Relaxed crystal structures

SrLa5In6 (Immm), relaxed in r2SCAN:
{"group": "Immm", "cell": {"a": 5.588, "b": 7.99, "c": 16.814}, "sites": [["Sr", "2a", 0, 0, 0], ["La", "2d", 0.5, 0, 0.5], ["La", "4i", 0, 0, 0.3303], ["La", "4j", 0.5, 0, 0.1607], ["In", "4h", 0, 0.2421, 0.5], ["In", "8l", 0, 0.2538, 0.1676]]}

SrCo2In9 (P6/mmm), relaxed in r2SCAN:
{"group": "P6/mmm", "cell": {"a": 8.698, "c": 4.252}, "sites": [["Sr", "1a", 0, 0, 0], ["Co", "2c", "1/3", "2/3", 0], ["In", "3f", 0.5, 0, 0], ["In", "6m", 0.209, 0.418, 0.5]]}

SrCo2In9 (P6/mmm), relaxed in PBEsol:
{"group": "P6/mmm", "cell": {"a": 8.657, "c": 4.184}, "sites": [["Sr", "1a", 0, 0, 0], ["Co", "2c", "1/3", "2/3", 0], ["In", "3f", 0.5, 0, 0], ["In", "6m", 0.2083, 0.4166, 0.5]]}

SrAgIn4 (Cmcm), relaxed in r2SCAN:
{"group": "Cmcm", "cell": {"a": 4.668, "b": 17.399, "c": 7.658}, "sites": [["Sr", "4c", 0, 0.3763, 0.25], ["Ag", "4c", 0, 0.7272, 0.25], ["In", "4a", 0, 0, 0], ["In", "4c", 0, 0.5659, 0.25], ["In", "8f", 0, 0.179, 0.0527]]}
